Relaxed structures from a DFT study of the gas-phase addition RuO4 + SiH4 → RuO2(SiH3O)(OH)

They can include metastable forms and fragments. Learned potentials proposed many of the starting structures.

A free molecule (4 H, 4 O, 1 Ru and 1 Si atoms, singlet), relaxed in ωB97X-D3(BJ):
10
pbc="F F F"
Ru -0.147 1.372 -0.354
O -1.634 1.289 -1.453
H -1.935 0.362 -1.438
O 1.208 1.586 -1.266
O -0.519 2.188 1.025
O -0.466 -0.465 -0.12
Si 0.638 -1.386 0.72
H -0.089 -2.553 1.272
H 1.716 -1.828 -0.199
H 1.228 -0.567 1.812
